Relaxed point defects in Sc3CuSi2 (Pnma)

Each is one defect in a periodic cell, named by the atoms that it adds and removes. Nearby atoms may have rearranged, and its site needn't be the most stable one. Unless it was free, the lattice is the bulk crystal's, which may come from another functional.

One Sc vacancy (Cu12Sc35Si24, net moment 2.1 μB), relaxed in r2SCAN:
71
Lattice="0 0 10.4819 10.6123 0 0 0 11.9027 0" pbc="T T T"
Si 1.895 3.033 0.007
Si 8.606 4.985 0.031
Si 8.606 8.91 0.031
Si 1.895 10.862 0.007
Cu 4.079 2.264 0.109
Cu 4.079 11.631 0.109
Sc 3.953 5.067 0.69
Sc 3.953 8.828 0.69
Cu 6.23 0.996 0.989
Sc 0.519 0.996 1.285
Sc 0.548 5.003 1.303
Sc 0.548 8.892 1.303
Cu 6.743 4.982 1.477
Cu 6.743 8.913 1.477
Si 5.485 3.036 1.905
Si 5.485 10.859 1.905
Si 5.532 6.948 2.003
Sc 8.278 2.871 2.061
Sc 8.383 6.948 2.109
Sc 8.278 11.025 2.061
Sc 3.011 2.942 3.035
Sc 3.011 10.953 3.035
Si 0.169 2.963 3.3
Sc 3.078 6.948 3.289
Si 0.169 10.932 3.3
Si 0.226 6.948 3.364
Cu 1.404 4.936 3.845
Cu 1.404 8.959 3.845
Cu 1.35 0.996 3.883
Sc 5.893 0.996 3.924
Sc 5.85 4.897 3.996
Sc 5.85 8.999 3.996
Sc 9.268 0.996 4.637
Sc 9.249 4.924 4.556
Sc 9.249 8.972 4.556
Si 3.345 0.996 5.153
Si 7.331 6.948 5.182
Si 7.288 2.94 5.29
Si 3.271 4.896 5.308
Si 3.271 8.999 5.308
Si 7.288 10.956 5.29
Sc 1.311 2.946 5.915
Sc 1.311 10.95 5.915
Sc 1.371 6.948 5.982
Sc 4.723 6.948 6.474
Cu 9.241 6.948 6.622
Sc 4.681 2.909 6.731
Cu 9.18 2.972 6.715
Cu 9.18 10.923 6.715
Sc 4.681 10.986 6.731
Si 10.422 0.996 7.226
Si 10.409 4.952 7.181
Si 10.409 8.944 7.181
Sc 7.539 4.992 7.274
Sc 7.539 8.904 7.274
Sc 7.53 0.996 7.442
Sc 2.302 4.84 8.412
Sc 2.302 9.055 8.412
Si 5.104 5.017 8.522
Si 5.104 8.879 8.522
Sc 2.322 0.996 8.609
Si 5.123 0.996 8.786
Cu 3.839 6.948 9.006
Sc 10.031 2.975 9.237
Sc 10.041 6.948 9.2
Sc 10.031 10.921 9.237
Sc 6.668 3.142 9.754
Sc 6.634 6.948 9.814
Sc 6.668 10.754 9.754
Si 8.475 0.996 10.442
Si 1.98 6.948 10.427

One Cu vacancy (Cu11Sc36Si24, net moment 1 μB), relaxed in r2SCAN:
71
Lattice="0 0 10.4819 10.6123 0 0 0 11.9027 0" pbc="T T T"
Si 8.604 0.992 0.013
Si 2.025 2.951 0.043
Si 2.026 6.943 0.016
Si 2.025 10.936 0.043
Sc 3.99 0.992 0.658
Sc 3.957 4.955 0.693
Sc 3.957 8.932 0.693
Sc 0.573 4.955 1.269
Sc 0.573 8.931 1.269
Sc 0.594 0.992 1.411
Cu 6.7 0.992 1.422
Cu 6.696 4.956 1.424
Cu 6.696 8.93 1.424
Si 5.514 6.943 1.943
Si 5.495 2.974 1.956
Sc 8.364 6.943 2.045
Si 5.495 10.912 1.956
Sc 8.357 2.976 2.084
Sc 8.357 10.91 2.084
Sc 2.984 2.873 3.161
Sc 3.068 6.943 3.205
Sc 2.984 11.013 3.161
Si 0.18 3.004 3.298
Si 0.224 6.943 3.298
Si 0.18 10.882 3.298
Cu 1.416 4.959 3.816
Cu 1.416 8.928 3.816
Sc 5.877 0.992 3.976
Sc 5.88 4.948 3.976
Sc 5.88 8.939 3.976
Sc 9.324 0.992 4.544
Sc 9.27 4.974 4.55
Sc 9.27 8.912 4.55
Si 3.305 0.992 5.229
Si 7.352 2.97 5.211
Si 3.287 4.941 5.247
Si 7.329 6.943 5.227
Si 3.287 8.945 5.247
Si 7.352 10.917 5.211
Sc 1.356 2.966 5.904
Sc 1.356 6.943 5.935
Sc 1.356 10.92 5.904
Sc 4.739 2.963 6.51
Sc 4.732 6.943 6.497
Sc 4.739 10.923 6.51
Cu 9.232 2.976 6.65
Cu 9.232 10.91 6.65
Cu 9.219 6.943 6.667
Si 10.419 0.992 7.169
Si 10.411 4.955 7.186
Si 10.411 8.932 7.186
Sc 7.568 0.992 7.293
Sc 7.559 4.953 7.304
Sc 7.559 8.934 7.304
Sc 2.26 0.992 8.4
Sc 2.244 4.939 8.437
Sc 2.244 8.948 8.437
Si 5.114 0.992 8.542
Si 5.095 4.956 8.537
Si 5.095 8.931 8.537
Cu 3.898 6.943 9.046
Cu 3.905 2.971 9.061
Cu 3.905 10.916 9.061
Sc 10.042 2.959 9.218
Sc 10.033 6.943 9.218
Sc 10.042 10.927 9.218
Sc 6.65 2.971 9.805
Sc 6.644 6.943 9.793
Sc 6.65 10.916 9.805
Si 8.578 4.954 10.461
Si 8.578 8.932 10.461

One Si vacancy (Cu12Sc36Si23), relaxed in r2SCAN:
71
Lattice="0 0 10.4819 10.6123 0 0 0 11.9027 0" pbc="T T T"
Si 2.032 6.943 0.021
Si 2.042 2.988 0.075
Si 2.042 10.898 0.075
Sc 3.979 0.992 0.68
Sc 3.978 4.975 0.667
Sc 3.978 8.912 0.667
Sc 0.607 0.992 1.346
Sc 0.574 4.968 1.285
Sc 0.574 8.918 1.285
Cu 6.703 0.992 1.39
Cu 6.711 4.952 1.421
Cu 6.711 8.935 1.421
Si 5.517 2.974 1.935
Si 5.524 6.943 1.942
Si 5.517 10.912 1.935
Sc 8.374 2.958 2.074
Sc 8.366 6.943 2.062
Sc 8.374 10.928 2.074
Sc 3.018 3.013 3.072
Sc 3.018 10.874 3.072
Sc 3.051 6.943 3.151
Si 0.221 2.97 3.334
Si 0.202 6.943 3.307
Si 0.221 10.916 3.334
Cu 1.387 4.972 3.842
Cu 1.387 8.914 3.842
Cu 1.517 0.992 3.943
Sc 5.901 0.992 3.932
Sc 5.872 4.955 3.966
Sc 5.872 8.931 3.966
Sc 9.292 0.992 4.569
Sc 9.263 4.96 4.559
Sc 9.263 8.927 4.559
Si 7.338 2.963 5.204
Si 3.289 4.918 5.245
Si 7.333 6.943 5.212
Si 3.289 8.969 5.245
Si 7.338 10.924 5.204
Sc 1.327 3.018 5.946
Sc 1.345 6.943 5.93
Sc 1.327 10.869 5.946
Sc 4.787 3.033 6.53
Sc 4.745 6.943 6.497
Sc 4.787 10.854 6.53
Cu 9.207 2.971 6.674
Cu 9.207 6.943 6.676
Cu 9.207 10.916 6.674
Si 10.431 0.992 7.187
Si 10.4 4.963 7.193
Si 10.4 8.923 7.193
Sc 7.538 0.992 7.292
Sc 7.55 4.96 7.297
Sc 7.55 8.927 7.297
Sc 2.241 4.963 8.42
Sc 2.241 8.923 8.42
Si 5.048 0.992 8.459
Si 5.1 4.96 8.536
Si 5.1 8.926 8.536
Sc 2.166 0.992 8.575
Cu 3.861 2.968 9.008
Cu 3.901 6.943 9.034
Cu 3.861 10.918 9.008
Sc 10.045 2.984 9.228
Sc 10.043 6.943 9.228
Sc 10.045 10.903 9.228
Sc 6.654 2.97 9.78
Sc 6.658 6.943 9.794
Sc 6.654 10.916 9.78
Si 8.601 0.992 10.46
Si 8.59 4.953 10.47
Si 8.59 8.934 10.47
